Relaxed structures: Fm-3m Fe3Si(110) on P-4m2 InGaAs2(112) [zincblende (110)]

2 cells of Fe3Si(110) on 1 of InGaAs2(112), with [001] along [1-10]; the film is strained by +4.9% and +4.1% in the plane and −5.0% along its normal. The learned potential PET-MAD placed the film on the substrate, for up to three pairs of terminations. DFT then relaxed up to 6 Å on each side of the interface, with the rest of the substrate held and the rest of the film rigid, and the same atoms of each slab alone.

The interface (22 As, 36 Fe, 11 Ga, 11 In and 12 Si atoms), relaxed in r2SCAN+rVV10:
92
Lattice="5.8388 0 0 0 8.3214 0 0 0 46.08" pbc="T T F"
As 4.31 1.678 6.705
As 4.081 6.077 6.867
In 5.426 3.92 7.445
Ga 5.42 8.002 7.51
In 2.943 1.801 8.98
As 1.466 7.96 9.046
Ga 2.927 5.968 9.057
As 1.476 3.971 9.215
As 4.37 5.916 11.098
As 4.333 1.921 11.239
Ga 5.822 3.903 11.211
In 5.821 8.094 11.216
As 1.46 3.852 13.186
Ga 2.919 1.857 13.27
In 2.919 6.018 13.27
As 1.46 8.183 13.354
As 4.379 1.804 15.266
In 0 3.969 15.35
As 4.379 6.135 15.434
Ga 0 8.13 15.35
As 1.46 8.077 17.346
In 2.919 1.921 17.43
Ga 2.919 6.082 17.43
As 1.46 4.086 17.514
As 4.379 6.028 19.427
Ga 0 4.033 19.51
In 0 8.194 19.51
As 4.379 2.038 19.594
As 1.46 3.98 21.507
Ga 2.919 1.985 21.59
In 2.919 6.145 21.59
As 1.46 8.311 21.674
As 4.379 1.933 23.587
Ga 5.817 8.25 23.646
In 0.015 4.088 23.683
As 4.386 6.246 23.759
As 1.472 8.2 25.604
In 2.916 2.066 25.753
Ga 2.929 6.209 25.762
As 1.451 4.227 25.869
In 0.155 8.196 27.803
As 4.132 6.087 27.949
Ga 0.138 4.137 27.951
As 4.193 2.069 28.05
Fe 0.011 2.212 29.834
Fe 2.683 6.337 29.836
Fe 4.184 0.098 29.925
Fe 2.655 2.182 29.862
Fe 4.185 4.243 29.877
Fe 5.783 6.354 29.853
Si 1.397 0.102 30.126
Si 1.378 4.289 30.086
Fe 5.673 4.313 31.834
Fe 2.844 0.148 31.908
Fe 5.679 0.151 31.855
Fe 1.327 2.233 31.885
Si 4.287 2.222 31.852
Fe 2.842 4.299 31.88
Fe 1.338 6.391 31.876
Si 4.274 6.391 31.859
Si 1.328 0.176 33.787
Fe 4.281 0.171 33.813
Fe 2.824 2.253 33.796
Fe 5.709 2.254 33.807
Si 1.325 4.332 33.775
Fe 4.277 4.333 33.802
Fe 2.82 6.41 33.796
Fe 5.716 6.411 33.799
Fe 2.811 0.186 35.722
Fe 5.73 0.186 35.722
Fe 1.351 2.266 35.722
Si 4.27 2.266 35.722
Fe 2.811 4.346 35.722
Fe 5.73 4.346 35.722
Fe 1.351 6.427 35.722
Si 4.27 6.427 35.722
Si 1.351 0.186 37.607
Fe 4.27 0.186 37.607
Fe 2.811 2.266 37.607
Fe 5.73 2.266 37.607
Si 1.351 4.346 37.607
Fe 4.27 4.346 37.607
Fe 2.811 6.427 37.607
Fe 5.73 6.427 37.607
Fe 2.811 0.186 39.491
Fe 5.73 0.186 39.491
Fe 1.351 2.266 39.491
Si 4.27 2.266 39.491
Fe 2.811 4.346 39.491
Fe 5.73 4.346 39.491
Fe 1.351 6.427 39.491
Si 4.27 6.427 39.491

The strained slab of Fm-3m Fe3Si(110) alone (36 Fe and 12 Si atoms), relaxed in r2SCAN+rVV10:
48
Lattice="5.8388 0 0 0 8.3214 0 0 0 23.04" pbc="T T F"
Fe 2.797 2.34 6.599
Fe 5.794 2.34 6.6
Fe 2.797 6.501 6.599
Fe 5.794 6.501 6.6
Si 1.377 0.26 6.675
Si 1.377 4.42 6.675
Fe 4.289 0.26 6.757
Fe 4.289 4.421 6.757
Fe 2.822 0.26 8.607
Fe 5.764 0.26 8.603
Fe 1.373 2.34 8.611
Si 4.292 2.341 8.598
Fe 2.822 4.421 8.607
Fe 5.764 4.421 8.603
Fe 1.373 6.501 8.611
Si 4.292 6.501 8.598
Si 1.372 0.26 10.534
Fe 4.293 0.259 10.53
Fe 2.854 2.34 10.535
Fe 5.731 2.34 10.533
Si 1.372 4.42 10.534
Fe 4.293 4.42 10.53
Fe 2.854 6.5 10.535
Fe 5.731 6.501 10.533
Fe 2.833 0.258 12.462
Fe 5.752 0.258 12.462
Fe 1.373 2.339 12.462
Si 4.293 2.339 12.462
Fe 2.833 4.419 12.462
Fe 5.752 4.419 12.462
Fe 1.373 6.499 12.462
Si 4.293 6.499 12.462
Si 1.373 0.258 14.347
Fe 4.293 0.258 14.347
Fe 2.833 2.339 14.347
Fe 5.752 2.339 14.347
Si 1.373 4.419 14.347
Fe 4.293 4.419 14.347
Fe 2.833 6.499 14.347
Fe 5.752 6.499 14.347
Fe 2.833 0.258 16.231
Fe 5.752 0.258 16.231
Fe 1.373 2.339 16.231
Si 4.293 2.339 16.231
Fe 2.833 4.419 16.231
Fe 5.752 4.419 16.231
Fe 1.373 6.499 16.231
Si 4.293 6.499 16.231
